Relaxed structures from a DFT study of interstitial C near the interface of SiO2 on the polar faces of 4H-SiC

They can include metastable forms and reference structures, such as a clean host or a free molecule. Learned potentials proposed many of the starting structures, and made any amorphous part.

A periodic cell (C92H8O63Si120, charge -1, net moment 1 μB), relaxed in r2SCAN:
283
Lattice="11.0972 0 0 -0.4268 11.089 0 -0.8096 0.6209 25.9901" pbc="T T T"
C 4.057 4.659 0.482
C 4.928 1.658 0.636
C 3.169 7.649 0.61
C 7.959 1.063 0.719
C 1.884 2.406 0.741
C 0.97 5.324 0.71
C 6.157 6.886 0.68
C 8.277 9.047 0.691
C 2.316 10.585 0.741
C 10.849 0.134 0.75
C 10.011 3.076 0.77
C 7.032 3.914 0.756
C 9.183 6.091 0.797
C 0.183 8.313 0.784
C 5.3 9.84 0.769
Si 3.623 2.924 1.22
Si 2.752 5.877 1.155
Si 6.595 2.2 1.332
Si 5.736 5.154 1.275
Si 7.853 7.343 1.339
Si 4.877 8.109 1.318
Si 1.895 8.843 1.328
Si 7.032 10.344 1.255
Si 1.458 0.686 1.365
Si 0.604 3.603 1.368
Si 8.736 4.342 1.374
Si -0.226 6.61 1.419
Si 9.984 9.522 1.366
Si 4.032 11.067 1.35
Si 9.631 1.388 1.48
C 3.621 2.927 3.144
C 2.753 5.871 3.105
C 1.47 0.696 3.241
C 6.597 2.179 3.215
C 0.62 3.637 3.242
C 8.737 4.385 3.243
C 5.73 5.139 3.173
C 7.877 7.345 3.218
C 4.881 8.098 3.199
C 1.908 8.832 3.213
C 10.003 9.547 3.243
C 7.036 10.338 3.172
C 4.036 11.063 3.224
C 9.604 1.415 3.311
C -0.219 6.599 3.269
Si 6.175 0.456 3.846
Si 3.187 1.207 3.842
Si 5.313 3.416 3.827
Si 2.342 4.155 3.806
Si 7.44 5.622 3.842
Si 4.451 6.367 3.81
Si 1.5 7.099 3.837
Si 6.594 8.598 3.824
Si 0.212 1.924 3.904
Si 8.302 2.661 3.874
Si 10.447 4.872 3.877
Si 9.584 7.831 3.877
Si 3.61 9.333 3.852
Si 0.622 10.053 3.867
Si 8.729 10.778 3.884
C 6.178 0.448 5.733
C 3.19 1.205 5.739
C 8.305 2.664 5.748
C 5.319 3.413 5.723
C 2.347 4.16 5.713
C 7.447 5.626 5.73
C 4.46 6.372 5.711
C 1.499 7.104 5.728
C 6.596 8.595 5.72
C 3.615 9.333 5.741
C 0.205 1.931 5.772
C 10.448 4.882 5.751
C 9.589 7.837 5.755
C 0.628 10.06 5.755
C 8.73 10.786 5.76
Si 1.486 0.703 6.386
Si 9.584 1.428 6.374
Si 6.596 2.171 6.362
Si 3.617 2.929 6.369
Si 0.645 3.662 6.369
Si 8.735 4.393 6.363
Si 5.736 5.143 6.356
Si 2.769 5.877 6.375
Si -0.209 6.61 6.363
Si 7.87 7.357 6.359
Si 4.892 8.095 6.363
Si 1.915 8.828 6.378
Si 10.016 9.563 6.388
Si 7.021 10.308 6.386
Si 4.046 11.057 6.377
C 9.583 1.428 8.24
C 6.597 2.166 8.234
C 0.652 3.667 8.242
C 8.742 4.394 8.233
C 5.737 5.149 8.236
C -0.201 6.619 8.233
C 7.871 7.365 8.232
C 1.482 0.712 8.264
C 3.619 2.93 8.255
C 2.77 5.881 8.269
C 4.898 8.093 8.252
C 1.918 8.831 8.26
C 10.019 9.57 8.264
C 7.023 10.311 8.271
C 4.047 11.057 8.264
Si 10.049 3.142 8.844
Si 7.006 3.895 8.832
Si 9.177 6.15 8.825
Si -0.232 0.213 8.896
Si 7.881 0.95 8.907
Si 4.894 1.704 8.906
Si 1.92 2.442 8.911
Si 4.044 4.647 8.918
Si 1.065 5.384 8.907
Si 6.173 6.867 8.904
Si 3.203 7.605 8.922
Si 0.208 8.341 8.895
Si 8.307 9.08 8.903
Si 5.319 9.808 8.917
Si 2.334 10.566 8.888
C 10.062 3.129 10.701
C 7.006 3.886 10.678
C 9.187 6.157 10.669
C 7.885 0.949 10.812
C 4.896 1.722 10.799
C 1.918 2.458 10.806
C 4.051 4.653 10.82
C 1.07 5.383 10.81
C 6.178 6.868 10.807
C 3.206 7.615 10.826
C 0.207 8.344 10.777
C 8.309 9.078 10.792
C 5.314 9.807 10.815
C 2.325 10.585 10.752
C -0.667 11.313 10.777
Si 8.75 4.394 11.102
Si 1.467 0.731 11.395
Si 6.611 2.194 11.43
Si 5.788 5.121 11.404
Si -0.226 6.612 11.397
Si 7.907 7.331 11.398
Si 1.913 8.87 11.405
Si 10.025 9.588 11.406
Si 7.023 10.302 11.445
Si 4.028 11.078 11.382
Si 9.592 1.458 11.451
Si 3.609 2.94 11.503
Si 0.616 3.662 11.453
Si 2.781 5.89 11.467
Si 4.899 8.098 11.533
C 8.768 4.374 12.825
C 1.418 0.771 13.231
C 1.918 8.978 13.248
C 3.969 11.105 13.2
C 6.616 2.172 13.35
C 5.851 5.056 13.286
C -0.209 6.609 13.289
C 7.976 7.283 13.288
C 10.022 9.617 13.27
C 7.023 10.28 13.337
C 9.573 1.487 13.432
C 0.569 3.676 13.403
C 2.811 5.901 13.373
C 3.57 2.956 13.455
C 5.027 7.968 13.49
Si 10.229 4.851 13.848
Si 7.664 5.461 13.805
Si 9.663 7.867 13.841
Si 6.117 0.41 13.912
Si 3.119 1.107 13.942
Si 8.356 2.905 13.868
Si 1.516 7.195 13.908
C 2.975 10.044 13.895
Si 0.66 10.145 13.883
Si 8.728 10.805 13.935
Si 0.209 1.931 13.997
Si 5.343 3.384 13.952
Si 2.26 4.225 14.031
Si 4.591 6.243 13.957
Si 6.738 8.507 13.984
Si 4.115 9.053 14.78
C 8.74 4.436 15.146
H 1.276 7.167 15.352
O 5.975 0.513 15.539
O 9.636 7.984 15.48
O 0.637 10.273 15.541
O 2.932 1.175 15.599
O 5.54 3.531 15.597
O 4.75 6.027 15.599
O 7.086 8.516 15.621
O 8.737 10.543 15.576
O 0.405 1.697 15.67
O 1.981 4.454 15.66
O 3.248 8.259 15.91
Si 8.568 9.019 16.133
Si 1.545 0.59 16.216
H 8.717 4.473 16.233
Si 5.149 4.775 16.547
Si 6.141 0.676 17.118
H 10.38 1.705 17.073
Si 2.341 4.88 17.174
O 7.422 1.635 17.346
O 3.853 4.363 17.437
Si 2.947 7.921 17.444
O 2.274 6.459 17.504
O 6.222 5.186 17.687
O 8.824 8.956 17.709
O 4.855 1.423 17.781
O 5.871 10.269 17.773
O 1.294 11.455 17.819
O 10.009 1.492 17.946
O 4.396 7.987 18.156
O 1.931 8.943 18.177
O 1.428 4.166 18.306
Si 8.584 2.082 18.371
O 8.672 3.713 18.475
O 8.974 6.439 18.684
Si 5.549 8.971 18.702
Si 8.435 7.959 18.913
O 6.821 8.018 18.987
Si 1.479 10.29 18.953
Si 4.584 2.135 19.21
Si 5.883 4.97 19.29
Si 8.71 5.018 19.439
O 3.02 2.436 19.469
O 5.489 3.42 19.495
Si 1.846 3.496 19.724
O 0.066 10.122 19.711
O 8.16 1.411 19.785
H 4.843 5.861 19.793
O 7.254 5.186 20.131
O 5.035 9.52 20.123
O 2.596 10.57 20.128
O 5.071 1.075 20.317
O 0.519 2.796 20.339
O 9.085 8.565 20.256
O 9.842 4.778 20.566
Si 4.117 10.697 20.708
Si 10.082 9.7 20.828
O 2.348 4.591 20.852
Si 8.627 1.138 21.297
Si -0.547 3.533 21.327
O 9.206 10.956 21.354
O 1.036 6.686 21.735
O 9.44 2.463 21.777
O -0.225 9.031 22.078
O 7.306 0.902 22.218
Si 1.609 5.223 22.156
O 4.465 10.648 22.292
O 0.356 4.217 22.515
Si 0.199 7.637 22.744
Si 5.589 11.514 23.091
O 9.961 6.807 23.186
O 2.518 5.491 23.474
O 5.211 1.584 23.841
O 1.156 7.91 24.029
O 8.82 4.484 24.089
O 4.122 3.721 24.216
O 9.777 2.064 24.321
O 5.064 6.019 24.284
O 3.936 8.214 24.254
O 6.678 8.267 24.261
O 2.366 10.133 24.317
O 8.699 10.407 24.323
O 6.146 10.669 24.337
O -0.007 11.261 24.319
O 2.613 1.609 24.355
Si 9.586 5.896 24.46
Si 3.668 5.195 24.583
Si 4.066 2.228 24.749
Si 5.318 7.538 24.803
Si 2.438 8.581 24.753
Si 7.316 9.688 24.834
Si 1.492 11.343 24.892
Si 9.629 11.652 24.88
Si 8.796 3.148 25.037
O 7.446 2.163 25.309
O -0.096 5.685 25.27
O 8.549 6.793 25.338
H 0.992 3.039 25.636
H 6.254 4.521 25.651
H -0.647 8.89 25.678
H 4.455 10.471 25.667

A periodic cell (C92H8O63Si120, charge -1, net moment 1 μB), relaxed in r2SCAN:
283
Lattice="11.0972 0 0 -0.4268 11.089 0 -0.8096 0.6209 25.9901" pbc="T T T"
C 4.066 4.634 0.493
C 4.938 1.635 0.638
C 3.177 7.623 0.617
C 7.967 1.038 0.728
C 1.893 2.381 0.747
C 0.977 5.298 0.718
C 6.164 6.861 0.687
C 8.281 9.026 0.687
C 2.324 10.559 0.745
C 10.857 0.111 0.75
C 10.02 3.05 0.774
C 7.04 3.889 0.764
C 9.189 6.065 0.805
C 0.19 8.287 0.789
C 5.31 9.815 0.77
Si 3.632 2.898 1.227
Si 2.76 5.852 1.163
Si 6.603 2.175 1.339
Si 5.745 5.128 1.284
Si 7.86 7.32 1.341
Si 4.884 8.084 1.323
Si 1.902 8.817 1.333
Si 7.04 10.319 1.263
Si 1.466 0.661 1.369
Si 0.612 3.577 1.376
Si 8.744 4.316 1.383
Si -0.218 6.584 1.425
Si 9.99 9.498 1.365
Si 4.04 11.042 1.352
Si 9.64 1.363 1.487
C 2.76 5.844 3.113
C 1.478 0.67 3.246
C 6.604 2.153 3.223
C 3.63 2.901 3.151
C 5.738 5.112 3.182
C 7.886 7.32 3.221
C 4.888 8.073 3.204
C 1.915 8.806 3.219
C 10.01 9.522 3.244
C 7.044 10.313 3.179
C 4.045 11.038 3.228
C 9.612 1.389 3.318
C 0.628 3.61 3.251
C 8.745 4.357 3.252
C -0.212 6.572 3.276
Si 3.195 1.181 3.849
Si 5.32 3.389 3.836
Si 2.35 4.128 3.815
Si 7.448 5.596 3.849
Si 4.459 6.341 3.816
Si 1.507 7.072 3.844
Si 6.602 8.572 3.829
Si 6.182 0.431 3.853
Si 0.221 1.897 3.913
Si 8.309 2.634 3.885
Si 10.456 4.845 3.886
Si 9.592 7.806 3.881
Si 3.617 9.308 3.857
Si 0.629 10.028 3.871
Si 8.738 10.752 3.889
C 6.185 0.422 5.741
C 3.197 1.179 5.747
C 5.326 3.386 5.733
C 2.355 4.13 5.723
C 7.454 5.6 5.737
C 4.466 6.345 5.716
C 1.507 7.075 5.736
C 6.604 8.569 5.723
C 3.621 9.308 5.746
C 0.214 1.902 5.783
C 8.311 2.636 5.761
C 10.456 4.853 5.761
C 9.598 7.811 5.759
C 0.635 10.034 5.761
C 8.74 10.76 5.764
Si 1.495 0.675 6.399
Si 9.594 1.399 6.386
Si 6.599 2.143 6.375
Si 3.625 2.9 6.384
Si 0.654 3.633 6.382
Si 8.741 4.366 6.372
Si 5.742 5.116 6.362
Si 2.777 5.847 6.382
Si -0.203 6.582 6.37
Si 7.878 7.333 6.362
Si 4.898 8.069 6.363
Si 1.92 8.801 6.382
Si 10.025 9.537 6.395
Si 7.033 10.283 6.388
Si 4.052 11.033 6.385
C 8.746 4.366 8.244
C 5.741 5.12 8.242
C -0.197 6.589 8.24
C 7.878 7.343 8.233
C 4.903 8.069 8.246
C 1.496 0.682 8.281
C 9.595 1.399 8.253
C 6.597 2.138 8.252
C 3.628 2.899 8.276
C 0.663 3.635 8.256
C 2.777 5.848 8.277
C 1.921 8.801 8.263
C 10.029 9.545 8.272
C 7.038 10.289 8.269
C 4.054 11.032 8.273
Si 7.008 3.869 8.844
Si 9.178 6.124 8.831
Si 7.888 0.927 8.915
Si 4.896 1.672 8.94
Si 1.933 2.409 8.936
Si 10.057 3.115 8.853
Si 4.05 4.615 8.936
Si 1.069 5.356 8.916
Si 6.179 6.843 8.895
Si 3.206 7.577 8.915
Si 0.211 8.31 8.902
Si 8.318 9.058 8.909
Si 5.334 9.786 8.903
Si 2.346 10.528 8.901
Si -0.643 11.273 8.915
C 10.071 3.105 10.708
C 7.002 3.864 10.692
C 9.177 6.131 10.675
C 7.893 0.935 10.817
C 1.934 2.415 10.842
C 4.055 4.615 10.847
C 1.068 5.354 10.82
C 6.181 6.848 10.786
C 3.211 7.583 10.811
C 0.203 8.304 10.784
C 8.323 9.061 10.801
C 5.346 9.783 10.781
C 2.347 10.521 10.768
C -0.639 11.282 10.803
C 4.892 1.675 10.859
Si 8.751 4.366 11.108
Si 1.518 0.668 11.42
Si 9.608 1.429 11.446
Si 5.791 5.114 11.409
Si -0.244 6.573 11.408
Si 7.898 7.317 11.4
Si 1.905 8.804 11.419
Si 10.042 9.556 11.433
Si 7.035 10.29 11.438
Si 4.056 10.994 11.406
Si 6.619 2.177 11.46
Si 0.628 3.628 11.464
Si 2.782 5.865 11.461
Si 4.912 8.084 11.485
Si 3.612 2.903 11.572
C 8.763 4.354 12.83
C 4.031 10.921 13.23
C 1.596 0.61 13.261
C 5.859 5.132 13.286
C -0.279 6.54 13.31
C 7.92 7.298 13.294
C 1.848 8.767 13.268
C 10.043 9.571 13.309
C 7.015 10.303 13.32
C 9.63 1.448 13.394
C 6.64 2.205 13.399
C 0.596 3.635 13.411
C 2.79 5.913 13.353
C 4.909 8.085 13.414
C 3.618 3.089 13.549
Si 7.669 5.467 13.803
Si 6.12 0.447 13.936
Si 8.395 2.886 13.878
Si 10.221 4.798 13.858
Si 4.566 6.35 13.922
Si 1.425 7.091 13.89
Si 9.611 7.837 13.868
Si 8.739 10.782 13.934
C 2.638 11.292 13.931
Si 0.288 1.858 13.973
Si 5.405 3.486 14.002
Si 2.251 4.283 14.044
Si 6.644 8.547 13.962
Si 3.457 9.333 14.027
Si 0.701 10.066 13.951
Si 3.569 1.655 14.784
C 8.756 4.418 15.151
H 1.27 7.179 15.339
O 9.538 7.956 15.507
O 0.204 1.647 15.64
O 5.621 3.727 15.638
O 4.766 6.219 15.563
O 6.98 8.567 15.602
O 0.703 10.339 15.608
O 8.718 10.53 15.577
O 5.649 11.391 15.575
O 1.938 4.586 15.652
O 3.325 8.944 15.653
O 2.627 1.73 16.119
Si 8.471 9.015 16.139
H 8.742 4.456 16.238
Si 1.372 0.696 16.352
Si 5.186 4.996 16.54
H 10.226 1.727 17.002
Si 6.216 0.691 17.122
Si 2.378 5.174 17.096
O 2.408 6.788 17.147
Si 3.063 8.277 17.105
O 7.408 1.765 17.295
O 3.862 4.594 17.383
O 4.869 1.395 17.719
O 6.232 5.388 17.707
O 8.712 8.955 17.721
O 4.522 8.178 17.796
O 9.961 1.581 17.926
O 6.087 10.389 17.907
O 1.025 11.509 17.945
O 2.105 9.164 18.074
O 1.492 4.596 18.327
Si 8.542 2.161 18.373
O 8.634 3.781 18.523
O 8.905 6.476 18.715
Si 5.547 9.056 18.658
Si 8.348 7.983 18.953
Si 1.424 10.318 18.975
Si 4.547 2.197 19.097
O 6.739 8.056 19.093
O 2.993 2.607 19.257
O 5.502 3.459 19.334
Si 5.847 5.038 19.276
Si 8.651 5.074 19.496
Si 1.879 3.703 19.631
O 0.045 9.908 19.699
O 8.125 1.452 19.772
H 4.77 5.868 19.805
O 4.797 9.55 19.991
O 0.524 2.996 20.181
O 7.186 5.224 20.176
O 2.454 10.689 20.204
O 4.948 1.163 20.269
O 8.995 8.559 20.309
O 9.774 4.853 20.633
Si 4.017 10.776 20.669
Si 10.047 9.654 20.846
O 2.427 4.645 20.87
Si 8.651 1.161 21.264
Si -0.525 3.595 21.274
O 9.223 10.972 21.303
O 9.523 2.459 21.713
O 1.047 6.703 21.749
O -0.285 9.018 22.127
O 7.338 0.939 22.207
Si 1.644 5.246 22.161
O 4.493 10.692 22.221
O 0.398 4.219 22.479
Si 0.187 7.626 22.765
Si 5.613 11.526 23.06
O 9.965 6.769 23.196
O 2.527 5.506 23.496
O 5.231 1.575 23.842
O 1.144 7.903 24.05
O 8.827 4.452 24.092
O 4.105 3.7 24.214
O 9.775 2.034 24.307
O 5.079 5.989 24.297
O 3.939 8.181 24.259
O 6.683 8.241 24.269
O 2.383 10.108 24.321
O 8.707 10.382 24.321
O 6.155 10.641 24.287
O 0.003 11.237 24.323
O 2.628 1.578 24.357
Si 9.59 5.862 24.469
Si 3.676 5.177 24.596
Si 4.077 2.207 24.749
Si 5.325 7.511 24.811
Si 2.444 8.555 24.76
Si 7.317 9.671 24.824
Si 1.503 11.315 24.895
Si 9.637 11.627 24.878
Si 8.804 3.116 25.04
O 7.456 2.132 25.318
O -0.09 5.654 25.278
O 8.552 6.758 25.345
H 1.002 3.016 25.642
H 6.264 4.497 25.66
H -0.638 8.862 25.683
H 4.469 10.447 25.667

A periodic cell (C92H8O63Si120), relaxed in r2SCAN:
283
Lattice="11.0972 0 0 -0.4268 11.089 0 -0.8096 0.6209 25.9901" pbc="T T T"
C 4.056 4.642 0.485
C 4.923 1.641 0.632
C 3.166 7.631 0.61
C 7.955 1.046 0.716
C 1.879 2.387 0.74
C 0.968 5.307 0.711
C 6.154 6.869 0.682
C 8.273 9.029 0.692
C 2.312 10.565 0.741
C 10.846 0.113 0.752
C 10.007 3.057 0.77
C 7.027 3.895 0.757
C 9.179 6.071 0.797
C 0.178 8.293 0.785
C 5.297 9.822 0.768
Si 3.618 2.905 1.216
Si 2.749 5.86 1.151
Si 6.59 2.18 1.327
Si 5.733 5.136 1.274
Si 7.849 7.325 1.337
Si 4.872 8.091 1.315
Si 1.891 8.823 1.324
Si 7.028 10.326 1.251
Si 4.027 11.048 1.345
Si 1.454 0.666 1.362
Si 0.6 3.584 1.364
Si 8.732 4.323 1.371
Si -0.23 6.59 1.417
Si 9.979 9.502 1.364
Si 9.628 1.368 1.477
C 3.614 2.906 3.143
C 2.746 5.85 3.106
C 1.464 0.674 3.242
C 6.589 2.158 3.214
C 0.613 3.615 3.242
C 8.73 4.363 3.243
C 5.723 5.119 3.174
C 7.87 7.325 3.218
C 4.873 8.078 3.199
C 1.9 8.812 3.213
C 9.996 9.526 3.244
C 7.029 10.318 3.173
C 4.029 11.043 3.223
C 9.597 1.393 3.311
C -0.226 6.578 3.27
Si 6.166 0.435 3.841
Si 3.18 1.186 3.837
Si 5.305 3.394 3.821
Si 2.335 4.134 3.8
Si 7.433 5.6 3.836
Si 4.443 6.348 3.804
Si 1.492 7.079 3.832
Si 6.586 8.578 3.819
Si 3.602 9.313 3.847
Si 0.206 1.902 3.9
Si 8.295 2.639 3.868
Si 10.44 4.851 3.872
Si 9.577 7.81 3.872
Si 0.614 10.032 3.862
Si 8.721 10.756 3.88
C 6.166 0.426 5.734
C 3.18 1.182 5.74
C 8.295 2.641 5.746
C 5.309 3.391 5.721
C 2.337 4.136 5.711
C 7.437 5.604 5.727
C 4.449 6.352 5.71
C 1.488 7.081 5.728
C 6.584 8.574 5.719
C 3.603 9.312 5.742
C 0.197 1.905 5.775
C 10.439 4.858 5.75
C 9.579 7.814 5.754
C 0.617 10.037 5.757
C 8.719 10.762 5.762
Si 5.725 5.121 6.342
Si 7.858 7.335 6.347
Si 1.478 0.677 6.384
Si 9.575 1.404 6.367
Si 6.585 2.149 6.352
Si 3.607 2.905 6.361
Si 0.635 3.637 6.362
Si 8.724 4.37 6.353
Si 2.757 5.854 6.364
Si -0.221 6.587 6.356
Si 4.879 8.075 6.356
Si 1.903 8.805 6.371
Si 10.006 9.539 6.383
Si 7.01 10.286 6.38
Si 4.033 11.035 6.372
C 9.574 1.402 8.239
C 6.585 2.144 8.23
C 0.641 3.638 8.241
C 8.73 4.37 8.229
C 5.723 5.126 8.226
C -0.217 6.593 8.233
C 7.855 7.344 8.222
C 1.475 0.679 8.274
C 3.606 2.905 8.255
C 2.753 5.854 8.264
C 4.879 8.075 8.254
C 1.903 8.805 8.262
C 10.008 9.544 8.267
C 7.009 10.29 8.272
C 4.031 11.035 8.272
Si 10.035 3.117 8.835
Si 6.992 3.875 8.819
Si 9.156 6.127 8.812
Si 7.871 0.931 8.898
Si 4.885 1.683 8.895
Si 1.907 2.411 8.904
Si 4.03 4.624 8.899
Si 1.047 5.355 8.896
Si 6.158 6.844 8.88
Si 3.182 7.576 8.907
Si 0.196 8.311 8.892
Si 8.293 9.056 8.891
Si 5.305 9.793 8.911
Si 2.323 10.528 8.898
Si -0.669 11.276 8.892
C 10.048 3.106 10.696
C 6.988 3.871 10.667
C 9.152 6.137 10.659
C 7.878 0.938 10.805
C 4.891 1.703 10.798
C 1.907 2.415 10.814
C 4.034 4.629 10.808
C 1.043 5.349 10.808
C 6.155 6.846 10.781
C 3.182 7.571 10.818
C 0.196 8.305 10.786
C 8.292 9.056 10.782
C 5.301 9.796 10.828
C 2.323 10.523 10.791
C -0.672 11.282 10.784
Si 8.732 4.372 11.091
Si 1.468 0.677 11.39
Si 9.586 1.436 11.442
Si 6.618 2.188 11.438
Si 0.6 3.625 11.444
Si 5.771 5.104 11.382
Si 2.753 5.846 11.449
Si -0.27 6.569 11.381
Si 7.87 7.316 11.387
Si 1.901 8.794 11.436
Si 10.01 9.55 11.386
Si 7.025 10.299 11.434
Si 4.029 11.071 11.374
Si 3.604 2.92 11.467
Si 4.878 8.063 11.474
C 8.749 4.362 12.814
C 1.473 0.66 13.25
C 4.134 11.286 13.211
C 5.822 5.069 13.268
C -0.324 6.522 13.276
C 7.877 7.29 13.287
C 1.829 8.728 13.329
C 10.02 9.56 13.256
C 7.054 10.291 13.304
C 9.596 1.463 13.425
C 6.687 2.22 13.352
C 3.591 2.947 13.435
C 0.565 3.62 13.402
C 2.761 5.842 13.361
C 4.897 7.989 13.423
Si 10.191 4.795 13.844
Si 7.641 5.45 13.796
Si 9.575 7.82 13.838
Si 3.133 1.206 13.898
Si 8.371 2.904 13.866
Si 4.543 6.228 13.942
Si 1.348 6.999 13.912
Si 0.613 10.026 13.89
Si 8.742 10.785 13.914
Si 6.24 0.464 13.98
Si 0.23 1.867 13.993
Si 5.385 3.391 13.954
Si 2.242 4.18 14.035
Si 6.633 8.563 13.982
C 4.374 10.278 14.183
Si 3.399 8.825 14.3
C 8.729 4.418 15.143
H 1.183 6.976 15.365
O 3.003 0.969 15.53
O 9.534 7.954 15.471
O 0.688 10.19 15.534
O 8.751 10.535 15.55
O 6.189 0.796 15.575
O 5.524 3.59 15.589
O 4.716 6.078 15.583
O 6.987 8.591 15.611
O 0.481 1.645 15.654
O 1.995 4.406 15.663
O 3.058 8.442 15.819
Si 8.495 9.028 16.125
Si 1.579 0.517 16.207
H 8.711 4.455 16.229
Si 5.147 4.832 16.547
H 10.43 1.789 17.114
Si 6.21 0.816 17.164
Si 2.347 4.92 17.164
O 3.857 4.412 17.435
O 2.307 6.515 17.396
Si 2.931 8 17.36
O 7.452 1.792 17.468
O 6.229 5.229 17.676
O 8.79 8.991 17.69
O 4.869 1.511 17.778
O 5.929 10.38 17.75
O 1.322 11.438 17.803
O 4.435 8.092 17.929
O 10.057 1.551 17.974
O 1.951 8.954 18.217
O 1.428 4.259 18.314
Si 8.659 2.174 18.45
O 8.771 3.801 18.546
Si 5.54 9.052 18.612
O 8.979 6.525 18.746
Si 8.4 8.034 18.93
O 6.784 8.079 18.954
Si 1.475 10.303 18.983
Si 4.566 2.201 19.216
Si 5.878 5.034 19.287
O 2.991 2.485 19.44
O 5.453 3.497 19.52
Si 8.728 5.106 19.507
Si 1.836 3.562 19.728
H 4.844 5.955 19.75
O 0.045 10.143 19.703
O 8.237 1.468 19.841
O 4.936 9.549 20.013
O 7.242 5.244 20.138
O 2.556 10.633 20.167
O 5.047 1.122 20.31
O 0.488 2.893 20.33
O 9.007 8.691 20.265
O 9.827 4.882 20.667
Si 4.101 10.737 20.689
O 2.37 4.63 20.86
Si 10.074 9.754 20.852
Si 8.669 1.198 21.36
Si -0.544 3.611 21.372
O 9.27 11.034 21.426
O 1.047 6.713 21.738
O 9.453 2.54 21.833
O -0.236 9.032 22.068
O 7.33 0.938 22.245
Si 1.637 5.261 22.17
O 4.517 10.642 22.252
O 0.395 4.252 22.549
Si 0.19 7.646 22.748
Si 5.607 11.518 23.09
O 9.959 6.806 23.189
O 2.547 5.536 23.48
O 5.198 1.568 23.836
O 1.139 7.923 24.036
O 8.829 4.469 24.088
O 4.095 3.707 24.206
O 9.778 2.04 24.328
O 5.086 5.994 24.297
O 3.933 8.184 24.253
O 6.676 8.253 24.261
O 2.386 10.123 24.319
O 8.7 10.383 24.325
O 6.149 10.658 24.333
O -0.008 11.229 24.321
O 2.601 1.594 24.355
Si 9.588 5.886 24.458
Si 3.679 5.187 24.589
Si 4.054 2.214 24.743
Si 5.32 7.519 24.805
Si 2.44 8.567 24.752
Si 7.314 9.672 24.833
Si 1.492 11.322 24.89
Si 9.63 11.627 24.882
Si 8.796 3.13 25.034
O 7.442 2.149 25.306
O -0.095 5.673 25.27
O 8.546 6.775 25.338
H 0.987 3.019 25.635
H 6.251 4.504 25.653
H -0.653 8.869 25.68
H 4.452 10.453 25.666
